Relaxed structures from a DFT study of these cases:
- the reaction Hf(NEtMe)4 → Hf(NEtMe)3* + NEtMe* (Hf(NEtMe)4 = tetrakis(ethylmethylamido)hafnium) on bare W(110)
- the reaction Hf(NEtMe)4 → C12H31HfN4* + H* (by C-H scission; Hf(NEtMe)4 = tetrakis(ethylmethylamido)hafnium) on bare W(110)
- tetrakis(ethylmethylamido)hafnium adsorbed on bare W(110)

They can include metastable forms and reference structures, such as a clean host or a free molecule. Learned potentials proposed many of the starting structures, and made any amorphous part.

A slab (C12H32HfN4W64), relaxed in r2SCAN+rVV10 with the first 32 atoms held:
113
Lattice="10.9511 0 0 -3.6504 10.3248 0 0 0 30" pbc="T T F"
W 0.913 1.291 6
W 3.65 1.291 6
W 6.388 1.291 6
W 9.126 1.291 6
W 0 3.872 6
W 2.738 3.872 6
W 5.476 3.872 6
W 8.213 3.872 6
W -0.913 6.453 6
W 1.825 6.453 6
W 4.563 6.453 6
W 7.301 6.453 6
W -1.825 9.034 6
W 0.913 9.034 6
W 3.65 9.034 6
W 6.388 9.034 6
W 0 0 8.235
W 2.738 0 8.235
W 5.476 0 8.235
W 8.213 0 8.235
W -0.913 2.581 8.235
W 1.825 2.581 8.235
W 4.563 2.581 8.235
W 7.301 2.581 8.235
W -1.825 5.162 8.235
W 0.913 5.162 8.235
W 3.65 5.162 8.235
W 6.388 5.162 8.235
W -2.738 7.744 8.235
W 0 7.744 8.235
W 2.738 7.744 8.235
W 5.476 7.744 8.235
W 0.914 1.285 10.472
W 3.649 1.289 10.46
W 6.384 1.295 10.468
W 9.127 1.287 10.475
W 0.005 3.873 10.473
W 2.721 3.886 10.493
W 5.458 3.881 10.474
W 8.213 3.872 10.465
W -0.892 6.441 10.489
W 1.848 6.439 10.507
W 4.546 6.466 10.489
W 7.306 6.453 10.46
W -1.824 9.032 10.467
W 0.926 9.02 10.48
W 3.652 9.032 10.472
W 6.392 9.035 10.472
W 5.469 0.022 12.595
W 8.216 0.008 12.622
W 1.806 2.551 12.601
W 4.574 2.56 12.629
W 7.312 2.577 12.619
W 10.029 2.569 12.614
W 9.113 5.147 12.616
W 6.418 5.164 12.601
W 0 7.738 12.611
W -2.724 7.751 12.62
W 5.495 7.759 12.607
W -3.641 10.314 12.642
W -0.923 10.311 12.62
W 0.903 5.132 12.835
W 3.659 5.189 12.777
W 2.751 7.785 12.808
H 5.059 2.841 14.733
H 6.395 4.959 14.694
H 3.273 2.913 15.015
N 4.263 4.801 15.021
H 5.37 7.331 15.006
H 8.784 4.548 15.118
N 0.599 5.093 15.129
N 2.523 8.243 15.144
H 1.066 9.798 15.142
H -0.788 6.67 15.181
H 0.39 8.187 15.205
H 4.513 8.939 15.23
H 1.568 3.222 15.348
C 4.221 3.366 15.286
H 3.301 10.187 15.266
H -0.171 3.124 15.414
C 5.602 5.246 15.448
Hf 2.505 6.082 15.358
C 1.225 8.792 15.567
C 0.684 3.743 15.714
C 3.547 9.188 15.665
C -0.521 5.814 15.803
C 5.721 6.694 15.826
C 9.167 5.006 16.043
H 6.758 6.972 16.008
H 4.436 3.119 16.335
H 5.928 4.63 16.299
H 8.398 5.679 16.424
H 5.125 6.916 16.714
H 1.145 8.877 16.656
H 0.738 3.785 16.809
H 9.306 4.205 16.77
H -0.179 6.19 16.775
C 3.678 9.277 17.181
N 2.719 5.85 17.442
H 4.539 9.906 17.417
H 4.472 4.704 17.625
H 3.838 8.294 17.626
H 1.193 7.252 17.748
H 2.804 9.726 17.655
C 3.651 5.071 18.233
C 1.827 6.58 18.335
H 0.323 5.031 18.63
H 3.187 4.198 18.712
H 4.09 5.68 19.041
H 2.419 7.241 18.993
C 0.929 5.718 19.223
H 0.254 6.353 19.802
H 1.512 5.128 19.93

A slab (C12H32HfN4W64), relaxed in r2SCAN+rVV10 with the first 32 atoms held:
113
Lattice="10.9511 0 0 -3.6504 10.3248 0 0 0 30" pbc="T T F"
W 0.913 1.291 6
W 3.65 1.291 6
W 6.388 1.291 6
W 9.126 1.291 6
W 0 3.872 6
W 2.738 3.872 6
W 5.476 3.872 6
W 8.213 3.872 6
W -0.913 6.453 6
W 1.825 6.453 6
W 4.563 6.453 6
W 7.301 6.453 6
W -1.825 9.034 6
W 0.913 9.034 6
W 3.65 9.034 6
W 6.388 9.034 6
W 0 0 8.235
W 2.738 0 8.235
W 5.476 0 8.235
W 8.213 0 8.235
W -0.913 2.581 8.235
W 1.825 2.581 8.235
W 4.563 2.581 8.235
W 7.301 2.581 8.235
W -1.825 5.162 8.235
W 0.913 5.162 8.235
W 3.65 5.162 8.235
W 6.388 5.162 8.235
W -2.738 7.744 8.235
W 0 7.744 8.235
W 2.738 7.744 8.235
W 5.476 7.744 8.235
W 0.906 1.293 10.466
W 3.666 1.28 10.486
W 6.369 1.305 10.496
W 9.107 1.299 10.484
W 0.006 3.87 10.47
W 2.754 3.861 10.483
W 5.491 3.861 10.487
W 8.214 3.869 10.472
W 1.831 6.448 10.472
W -0.913 6.453 10.474
W 4.559 6.457 10.466
W 7.298 6.458 10.469
W -1.831 9.034 10.468
W 0.915 9.034 10.471
W 3.635 9.049 10.484
W 6.385 9.037 10.465
W 8.205 0.011 12.617
W -0.895 2.586 12.628
W 1.793 2.579 12.629
W -1.811 5.173 12.608
W 0.91 5.162 12.632
W 3.642 5.193 12.63
W 6.402 5.201 12.594
W -0.007 7.727 12.608
W 2.747 7.729 12.63
W 5.488 7.765 12.621
W 8.205 7.751 12.635
W -0.947 10.3 12.594
W 7.288 10.311 12.622
W 4.558 2.581 12.768
W 7.315 2.606 12.795
W 1.79 10.301 12.791
H 1.966 2.987 14.839
H 9.834 2.516 14.918
H 3.228 4.848 14.924
H 2.626 7.926 14.945
N 4.09 2.927 15.003
H 4.999 4.819 14.957
H 9.035 0.163 15.091
N 7.716 2.753 15.12
H 6.773 4.669 15.123
N 1.804 9.872 15.071
H 2.652 1.366 15.193
H 8.525 4.716 15.229
H 0.35 8.336 15.204
H 3.795 9.229 15.164
H -0.324 9.959 15.182
Hf 5.856 1.672 15.317
C 2.771 2.426 15.392
C 4.117 4.351 15.396
C 2.818 8.888 15.492
C 9.011 2.261 15.634
C 7.634 4.157 15.557
C 0.512 9.369 15.56
C 9.086 0.798 15.985
H 2.541 2.613 16.448
H 10.05 0.58 16.452
H 9.268 2.847 16.526
H 8.294 0.511 16.684
H 7.567 4.238 16.651
H 0.461 9.353 16.654
C 4.089 4.666 16.886
H 4.227 5.741 17.015
C 2.857 8.553 16.981
H 3.801 8.054 17.204
H 3.877 1.106 17.331
H 2.047 7.888 17.285
N 5.887 1.745 17.414
H 4.902 4.146 17.397
H 3.146 4.396 17.362
H 2.804 9.467 17.576
H 7.718 2.617 17.866
C 4.652 1.343 18.064
C 6.838 2.245 18.391
H 4.763 0.451 18.696
H 4.252 2.148 18.703
H 6.404 3.11 18.925
H 7.793 0.375 18.969
C 7.305 1.232 19.438
H 6.481 0.862 20.048
H 8.025 1.702 20.111

A slab (C12H32HfN4W64), relaxed in r2SCAN+rVV10 with the first 32 atoms held:
113
Lattice="10.9511 0 0 -3.6504 10.3248 0 0 0 30" pbc="T T F"
W 0.913 1.291 6
W 3.65 1.291 6
W 6.388 1.291 6
W 9.126 1.291 6
W 0 3.872 6
W 2.738 3.872 6
W 5.476 3.872 6
W 8.213 3.872 6
W -0.913 6.453 6
W 1.825 6.453 6
W 4.563 6.453 6
W 7.301 6.453 6
W -1.825 9.034 6
W 0.913 9.034 6
W 3.65 9.034 6
W 6.388 9.034 6
W 0 0 8.235
W 2.738 0 8.235
W 5.476 0 8.235
W 8.213 0 8.235
W -0.913 2.581 8.235
W 1.825 2.581 8.235
W 4.563 2.581 8.235
W 7.301 2.581 8.235
W -1.825 5.162 8.235
W 0.913 5.162 8.235
W 3.65 5.162 8.235
W 6.388 5.162 8.235
W -2.738 7.744 8.235
W 0 7.744 8.235
W 2.738 7.744 8.235
W 5.476 7.744 8.235
W 0.932 1.271 10.491
W 3.657 1.289 10.472
W 6.385 1.303 10.461
W 9.132 1.291 10.473
W -0.001 3.867 10.467
W 2.738 3.872 10.473
W 5.478 3.876 10.467
W 8.214 3.872 10.476
W -0.909 6.44 10.459
W 1.819 6.455 10.472
W 4.543 6.474 10.492
W 7.294 6.452 10.472
W -1.826 9.028 10.469
W 0.912 9.034 10.49
W 3.65 9.041 10.471
W 6.388 9.035 10.481
W 5.505 0.01 12.614
W 8.213 -0.001 12.63
W 1.8 2.571 12.579
W 7.298 2.573 12.616
W 10.028 2.576 12.64
W -1.82 5.168 12.616
W 3.679 5.178 12.58
W 6.402 5.168 12.64
W -0.036 7.727 12.609
W 5.485 7.747 12.636
W 8.208 7.742 12.627
W 7.288 10.321 12.636
W 4.56 2.582 12.675
W 0.917 5.166 12.677
W 2.683 7.754 12.868
W -0.862 10.317 12.859
H 3.886 3.182 14.597
H 1.675 4.591 14.553
N 2.705 0.209 15.011
H 4.935 1.742 15.037
N 2.739 7.562 15.034
H 0.575 5.938 15.161
H 0.596 0.344 15.273
H 1.947 2.145 15.308
C 4.089 2.364 15.341
H 3.599 5.663 15.311
H -1.877 7.123 15.336
H -2.41 9.016 15.274
Hf 0.855 9 15.31
H 4.117 9.159 15.276
C 1.467 5.344 15.364
H 4.845 7.546 15.35
H 6.994 0.801 15.477
C 2.838 1.56 15.621
C 2.684 6.202 15.636
C 3.958 8.145 15.628
C -2.204 10.032 15.591
H 4.418 2.93 16.216
H 1.238 4.691 16.21
H -1.173 5.836 16.272
C -1.446 6.906 16.319
C 6.673 0.736 16.52
N -0.242 7.708 16.486
N 1.829 10.242 16.647
H 2.739 1.437 16.708
H 2.788 6.318 16.723
H 3.889 8.157 16.726
H -2.161 10.063 16.689
H 6.483 1.764 16.863
H 7.516 0.349 17.106
H 7.561 6.484 17.119
C 8.441 7.067 17.4
H -2.814 8.108 17.516
C 0.437 7.358 17.728
H 0.554 6.268 17.819
H 1.436 7.798 17.765
C 4.83 0.156 17.934
H 4.543 1.219 18.002
H 0.245 9.913 17.978
H -2.167 6.701 18.369
H -0.103 7.706 18.618
H 2.422 9.13 19.11
H 6.54 0.501 19.235
C 2.037 10.151 19.155
H 1.446 10.252 20.068

A slab (C12H32HfN4W64), relaxed in r2SCAN+rVV10 with the first 32 atoms held:
113
Lattice="10.9511 0 0 -3.6504 10.3248 0 0 0 30" pbc="T T F"
W 0.913 1.291 6
W 3.65 1.291 6
W 6.388 1.291 6
W 9.126 1.291 6
W 0 3.872 6
W 2.738 3.872 6
W 5.476 3.872 6
W 8.213 3.872 6
W -0.913 6.453 6
W 1.825 6.453 6
W 4.563 6.453 6
W 7.301 6.453 6
W -1.825 9.034 6
W 0.913 9.034 6
W 3.65 9.034 6
W 6.388 9.034 6
W 0 0 8.235
W 2.738 0 8.235
W 5.476 0 8.235
W 8.213 0 8.235
W -0.913 2.581 8.235
W 1.825 2.581 8.235
W 4.563 2.581 8.235
W 7.301 2.581 8.235
W -1.825 5.162 8.235
W 0.913 5.162 8.235
W 3.65 5.162 8.235
W 6.388 5.162 8.235
W -2.738 7.744 8.235
W 0 7.744 8.235
W 2.738 7.744 8.235
W 5.476 7.744 8.235
W 5.465 3.857 10.448
W 0.906 1.305 10.465
W 3.648 1.291 10.468
W 6.393 1.282 10.467
W 9.13 1.283 10.479
W -0.026 3.891 10.495
W 2.727 3.874 10.469
W 8.209 3.87 10.471
W 1.824 6.448 10.472
W -0.929 6.468 10.489
W 4.569 6.45 10.472
W 7.306 6.455 10.501
W -1.832 9.035 10.472
W 0.923 9.035 10.457
W 3.676 9.018 10.485
W 6.409 9.021 10.495
W 2.764 0.043 12.574
W 5.489 0.003 12.616
W 10.928 0.03 12.645
W 1.825 2.588 12.629
W 4.565 2.586 12.61
W 7.294 2.561 12.627
W 10.032 2.563 12.63
W 6.39 5.111 12.601
W 0.909 5.158 12.64
W 3.637 5.153 12.613
W 2.731 7.749 12.621
W 0.049 7.778 12.604
W 4.553 10.292 12.629
W 9.076 5.156 12.836
W 5.467 7.642 12.815
W -2.665 7.796 12.761
H 6.801 9.799 14.687
H 9.625 2.805 14.948
H 7.045 3.014 14.905
H 3.773 5.628 14.863
H 1.164 0.132 15.014
N -1.711 4.908 15.046
H -0.034 6.229 15.04
H 0.313 8.362 14.96
H 0.377 4.501 15.064
H 5.434 5.083 15.064
N 5.187 7.23 15.101
H 3.241 8.037 15.1
N -2.67 8.338 15.072
H 4.785 10.071 15.06
Hf 7.336 6.443 15.176
C -3.211 9.67 15.272
C -0.336 5.263 15.443
C 4.727 5.872 15.401
H -0.357 9.896 15.515
C 9.071 3.538 15.588
C 4.157 8.091 15.729
C 7.664 3.046 15.818
C -0.253 8.838 15.776
C 4.487 9.538 15.977
C -1.577 8.164 16.062
H 7.687 2.038 16.233
H -1.396 7.099 16.22
H 7.436 9.841 16.315
H 3.593 10.039 16.356
H 7.13 3.7 16.517
H -0.207 5.284 16.537
H 4.526 5.726 16.47
H 9.599 3.479 16.551
H 3.857 7.649 16.689
H 0.387 8.773 16.662
H 5.291 9.652 16.706
H -1.964 8.527 17.022
N 7.266 6.263 17.288
H 8.942 5.013 17.517
H 5.467 7.275 17.551
C 8.282 5.636 18.112
C 6.274 6.879 18.159
H 7.211 8.821 18.425
H -2.034 6.364 18.638
H 5.831 6.112 18.82
H 7.829 4.994 18.886
C 6.786 8.023 19.038
H 5.96 8.445 19.616
H 7.548 7.696 19.746

A slab (C12H32HfN4W64), relaxed in r2SCAN+rVV10 with the first 32 atoms held:
113
Lattice="10.9511 0 0 -3.6504 10.3248 0 0 0 30" pbc="T T F"
W 0.913 1.291 6
W 3.65 1.291 6
W 6.388 1.291 6
W 9.126 1.291 6
W 0 3.872 6
W 2.738 3.872 6
W 5.476 3.872 6
W 8.213 3.872 6
W -0.913 6.453 6
W 1.825 6.453 6
W 4.563 6.453 6
W 7.301 6.453 6
W -1.825 9.034 6
W 0.913 9.034 6
W 3.65 9.034 6
W 6.388 9.034 6
W 0 0 8.235
W 2.738 0 8.235
W 5.476 0 8.235
W 8.213 0 8.235
W -0.913 2.581 8.235
W 1.825 2.581 8.235
W 4.563 2.581 8.235
W 7.301 2.581 8.235
W -1.825 5.162 8.235
W 0.913 5.162 8.235
W 3.65 5.162 8.235
W 6.388 5.162 8.235
W -2.738 7.744 8.235
W 0 7.744 8.235
W 2.738 7.744 8.235
W 5.476 7.744 8.235
W 0.913 1.292 10.469
W 3.638 1.306 10.476
W 6.384 1.293 10.462
W 9.122 1.29 10.468
W 0.013 3.867 10.498
W 2.713 3.883 10.5
W 5.453 3.882 10.485
W 8.207 3.876 10.47
W -0.896 6.441 10.486
W 1.841 6.44 10.496
W 4.561 6.448 10.474
W 7.31 6.448 10.472
W -1.819 9.03 10.464
W 0.916 9.033 10.464
W 3.652 9.039 10.467
W 6.39 9.033 10.47
W 5.493 0.023 12.613
W 8.21 0.009 12.624
W 4.555 2.593 12.618
W 7.281 2.571 12.621
W 10.006 2.553 12.599
W 6.405 5.167 12.625
W -2.733 7.747 12.619
W 5.494 7.749 12.603
W 0.005 7.782 12.629
W 2.747 7.778 12.609
W -0.897 10.314 12.599
W 7.301 10.307 12.611
W 9.093 5.165 12.658
W 1.784 2.544 12.781
W 0.913 5.186 12.79
W 3.657 5.164 12.801
H -1.406 4.272 14.663
H 0.634 8.218 14.836
H 0.459 0.402 14.899
H 9.873 2.367 14.943
H 3.035 7.351 14.86
H 2.899 0.14 15.031
H 6.072 5.33 15.032
H -1.643 6.028 14.991
H 4.827 7.357 14.96
H 3.934 1.568 15.148
N 1.847 1.994 15.109
N 0.364 5.359 15.11
N 3.95 5.421 15.095
H 5.435 2.92 15.175
Hf 2.135 4.142 15.322
C -1.063 5.132 15.274
C 3.907 6.868 15.332
C 2.989 1.154 15.484
C 0.67 1.242 15.6
C 5.243 5.008 15.706
H -0.898 7.85 15.697
C 0.19 7.816 15.769
C -0.587 2.019 15.865
C 5.411 3.555 16.068
C 0.715 6.429 16.075
H 1.803 6.492 16.175
H 9.627 1.371 16.344
H -1.347 4.883 16.309
H 3.851 7.122 16.405
H 0.958 0.732 16.529
H -0.405 2.88 16.511
H 0.499 8.518 16.55
H 3.024 1 16.574
H 6.377 3.423 16.562
H 5.387 5.605 16.618
H 4.626 3.216 16.749
H 0.353 6.109 17.061
N 2.242 4.01 17.428
H 3.414 5.755 17.609
H 1.407 2.124 17.719
C 2.882 5.038 18.23
C 1.731 2.976 18.313
H -0.249 3.817 18.602
H 2.176 5.612 18.848
H 3.623 4.598 18.918
H 2.546 2.608 18.961
C 0.567 3.411 19.206
H 0.181 2.56 19.771
H 0.864 4.175 19.925

A slab (C12H32HfN4W64), relaxed in r2SCAN+rVV10 with the first 32 atoms held:
113
Lattice="10.9511 0 0 -3.6504 10.3248 0 0 0 30" pbc="T T F"
W 0.913 1.291 6
W 3.65 1.291 6
W 6.388 1.291 6
W 9.126 1.291 6
W 0 3.872 6
W 2.738 3.872 6
W 5.476 3.872 6
W 8.213 3.872 6
W -0.913 6.453 6
W 1.825 6.453 6
W 4.563 6.453 6
W 7.301 6.453 6
W -1.825 9.034 6
W 0.913 9.034 6
W 3.65 9.034 6
W 6.388 9.034 6
W 0 0 8.235
W 2.738 0 8.235
W 5.476 0 8.235
W 8.213 0 8.235
W -0.913 2.581 8.235
W 1.825 2.581 8.235
W 4.563 2.581 8.235
W 7.301 2.581 8.235
W -1.825 5.162 8.235
W 0.913 5.162 8.235
W 3.65 5.162 8.235
W 6.388 5.162 8.235
W -2.738 7.744 8.235
W 0 7.744 8.235
W 2.738 7.744 8.235
W 5.476 7.744 8.235
W 0.911 1.291 10.475
W 3.651 1.29 10.467
W 6.388 1.294 10.459
W 9.129 1.293 10.472
W -0.002 3.87 10.469
W 2.738 3.876 10.475
W 5.458 3.889 10.482
W 8.213 3.871 10.463
W 1.84 6.444 10.493
W -0.917 6.452 10.459
W 4.539 6.471 10.509
W 7.28 6.463 10.483
W -1.82 9.032 10.47
W 0.927 9.021 10.476
W 3.67 9.022 10.49
W 6.385 9.034 10.477
W 0.007 0.004 12.625
W 2.728 0.012 12.624
W 5.47 0.032 12.601
W 8.231 0.019 12.614
W 1.821 2.562 12.616
W 4.569 2.571 12.614
W 7.315 2.595 12.608
W 10.031 2.581 12.64
W 0.884 5.135 12.606
W 9.113 5.144 12.608
W 6.382 5.161 12.601
W -2.725 7.747 12.608
W -0.026 7.751 12.623
W 3.6 5.139 12.807
W 2.764 7.772 12.786
W 5.495 7.76 12.836
H 0.075 8.394 14.706
H 1.543 10.265 14.696
H 0.704 6.702 14.901
H 4.658 2.777 14.974
H 6.815 5.689 14.965
N 2.178 8.225 15.005
H 7.698 0.203 15.054
H 5.782 4.139 15.053
H 0.732 4.824 15.089
H -2.234 7.357 15.132
N 5.926 7.59 15.12
H 2.42 3.007 15.233
N 3.707 4.674 15.172
C 0.825 7.726 15.232
Hf 3.897 6.842 15.346
C 4.837 3.777 15.439
H 5.678 9.664 15.409
C 2.106 9.634 15.45
H 7.32 9.123 15.589
C 6.784 6.515 15.688
C 2.581 3.934 15.815
C 6.279 8.853 15.794
C 7.008 0.019 15.883
C 1.264 4.623 16.03
C 8.23 6.873 15.992
H 8.783 5.949 16.184
H 6.736 1.008 16.262
H 0.513 7.788 16.285
H 1.395 9.685 16.287
H 4.942 3.562 16.515
H 0.61 3.944 16.584
H 1.374 5.543 16.608
H 6.337 6.124 16.617
H 3.876 9.798 16.673
H 2.941 3.61 16.802
H -2.62 7.53 16.856
H 6.137 8.774 16.882
N 3.579 6.981 17.412
H 4.73 5.218 17.596
H 2.16 8.482 17.626
C 4.231 5.962 18.22
C 2.731 7.802 18.256
H 3.5 5.418 18.841
H 1.992 7.162 18.773
H 4.995 6.369 18.898
H 4.248 9.238 18.851
C 3.471 8.624 19.312
H 2.775 9.286 19.833
H 3.945 7.991 20.064

A slab (C12H32HfN4W64), relaxed in r2SCAN+rVV10 with the first 32 atoms held:
113
Lattice="10.9511 0 0 -3.6504 10.3248 0 0 0 30" pbc="T T F"
W 0.913 1.291 6
W 3.65 1.291 6
W 6.388 1.291 6
W 9.126 1.291 6
W 0 3.872 6
W 2.738 3.872 6
W 5.476 3.872 6
W 8.213 3.872 6
W -0.913 6.453 6
W 1.825 6.453 6
W 4.563 6.453 6
W 7.301 6.453 6
W -1.825 9.034 6
W 0.913 9.034 6
W 3.65 9.034 6
W 6.388 9.034 6
W 0 0 8.235
W 2.738 0 8.235
W 5.476 0 8.235
W 8.213 0 8.235
W -0.913 2.581 8.235
W 1.825 2.581 8.235
W 4.563 2.581 8.235
W 7.301 2.581 8.235
W -1.825 5.162 8.235
W 0.913 5.162 8.235
W 3.65 5.162 8.235
W 6.388 5.162 8.235
W -2.738 7.744 8.235
W 0 7.744 8.235
W 2.738 7.744 8.235
W 5.476 7.744 8.235
W 0.926 1.28 10.478
W 3.661 1.268 10.483
W 6.383 1.292 10.479
W 9.129 1.294 10.47
W -0.001 3.87 10.467
W 2.742 3.858 10.47
W 5.472 3.887 10.455
W 8.214 3.869 10.472
W -0.909 6.451 10.461
W 1.84 6.45 10.489
W 4.551 6.46 10.482
W 7.307 6.459 10.465
W -1.823 9.035 10.47
W 0.913 9.038 10.5
W 3.63 9.047 10.497
W 6.386 9.038 10.467
W 8.239 0.006 12.624
W 10.93 0.007 12.616
W -0.91 2.584 12.614
W 1.856 2.59 12.636
W 4.584 2.629 12.634
W 7.303 2.587 12.628
W 0.881 5.152 12.603
W 6.397 5.151 12.609
W 9.122 5.159 12.638
W -2.734 7.733 12.601
W -0.002 7.717 12.611
W 5.504 7.754 12.615
W 3.672 5.184 12.716
W 2.733 7.685 12.758
W -0.942 10.31 12.762
W 1.86 10.321 12.81
N 3.304 6.38 14.525
H 1.073 2.711 14.797
H 5.142 7.418 14.804
H 1.352 5.623 14.893
N 5.777 0.111 15.043
N 2.386 0.042 15.108
Hf 4.065 1.418 15.108
H 7.113 1.765 15.107
H 7.899 0.165 15.165
H 0.283 0.392 15.174
H 5.201 5.692 15.193
H -0.575 8.348 15.166
C 4.576 6.59 15.286
H 1.224 8.573 15.299
C 2.288 5.827 15.432
H -2.302 8.548 15.403
C 7.017 0.749 15.501
H 2.925 8.613 15.624
C -1.321 8.991 15.63
C 1.203 0.707 15.709
C 1.243 2.218 15.775
C 1.996 9.165 15.783
H 6.182 3.647 15.943
H 2.638 4.891 15.884
H 2.157 2.629 16.221
H 2.021 6.527 16.233
H 0.415 2.577 16.395
H 7.061 0.819 16.594
H 1.095 0.328 16.736
H -1.182 8.974 16.722
N 4.599 2.545 16.761
C 4.515 6.943 16.772
C 5.719 3.453 16.914
H 4.046 7.903 16.978
H 5.546 6.997 17.13
H 5.424 4.422 17.331
C 1.697 9.295 17.274
H 4.005 6.177 17.356
H 0.781 9.862 17.454
H 6.49 3.034 17.582
H 1.552 8.3 17.704
H 2.5 9.78 17.831
H 3.212 1.441 17.866
C 3.971 2.223 18.032
H 2.553 3.871 18.098
H 4.71 1.771 18.717
C 3.298 3.398 18.742
H 4.027 4.157 19.028
H 2.799 3.059 19.652

A slab (C12H32HfN4W64), relaxed in r2SCAN+rVV10 with the first 32 atoms held:
113
Lattice="10.9511 0 0 -3.6504 10.3248 0 0 0 30" pbc="T T F"
W 0.913 1.291 6
W 3.65 1.291 6
W 6.388 1.291 6
W 9.126 1.291 6
W 0 3.872 6
W 2.738 3.872 6
W 5.476 3.872 6
W 8.213 3.872 6
W -0.913 6.453 6
W 1.825 6.453 6
W 4.563 6.453 6
W 7.301 6.453 6
W -1.825 9.034 6
W 0.913 9.034 6
W 3.65 9.034 6
W 6.388 9.034 6
W 0 0 8.235
W 2.738 0 8.235
W 5.476 0 8.235
W 8.213 0 8.235
W -0.913 2.581 8.235
W 1.825 2.581 8.235
W 4.563 2.581 8.235
W 7.301 2.581 8.235
W -1.825 5.162 8.235
W 0.913 5.162 8.235
W 3.65 5.162 8.235
W 6.388 5.162 8.235
W -2.738 7.744 8.235
W 0 7.744 8.235
W 2.738 7.744 8.235
W 5.476 7.744 8.235
W 0.906 1.29 10.464
W 3.666 1.279 10.496
W 6.367 1.297 10.505
W 9.106 1.302 10.484
W -0.005 3.878 10.458
W 2.76 3.861 10.474
W 5.498 3.854 10.494
W 8.212 3.872 10.477
W 1.829 6.45 10.47
W 4.57 6.444 10.469
W -0.916 6.461 10.478
W 7.299 6.455 10.475
W -1.827 9.035 10.471
W 0.911 9.035 10.483
W 3.642 9.043 10.475
W 6.392 9.035 10.466
W 8.213 0.008 12.611
W 10.936 0.003 12.614
W -0.878 2.605 12.622
W 1.784 2.611 12.602
W -1.807 5.194 12.604
W 0.904 5.166 12.641
W 3.666 5.158 12.626
W 6.383 5.179 12.626
W 2.756 7.725 12.628
W 5.504 7.746 12.62
W -2.74 7.767 12.643
W -0.026 7.771 12.621
W 2.734 0.008 12.662
W 4.567 2.565 12.809
W 7.33 2.583 12.795
W 1.837 10.248 12.784
H 2.354 6.051 13.697
C 2.919 1.852 14.403
H 1.984 2.424 14.691
H 2.746 0.836 14.824
H 3.032 7.846 14.927
N 4.087 2.516 14.967
H 9.752 2.821 14.958
H 3.212 4.425 15.034
H 6.434 4.594 14.967
N 7.62 2.821 15.091
H 4.059 9.253 15.111
N 2.015 9.698 15.134
H 9.207 0.397 15.164
H 8.174 4.875 15.194
H 0.627 8.096 15.163
Hf 5.926 1.492 15.324
H -0.094 9.673 15.447
C 7.34 4.216 15.471
C 3.135 8.811 15.482
C 8.947 2.489 15.657
C 3.764 3.753 15.713
C 0.79 9.075 15.652
C 9.157 1.046 16.046
H 4.703 4.252 15.953
H 9.103 3.118 16.544
H 10.111 0.939 16.568
H 7.174 4.322 16.554
H 8.368 0.693 16.718
H 0.847 8.902 16.729
H 2.028 2.998 16.784
C 2.95 3.553 16.978
C 3.301 8.45 16.955
H 4.275 7.972 17.084
H 2.54 7.754 17.309
H 3.951 0.683 17.435
N 5.865 1.579 17.423
H 2.665 4.531 17.372
H 3.271 9.347 17.577
H 3.521 3.029 17.74
H 7.51 2.787 17.832
C 4.778 0.903 18.115
C 6.723 2.263 18.376
H 1.43 10.277 18.577
H 4.367 1.529 18.922
H 6.142 3.04 18.908
H 7.999 0.597 18.955
C 7.383 1.367 19.424
H 6.646 0.871 20.057
H 8.027 1.963 20.074
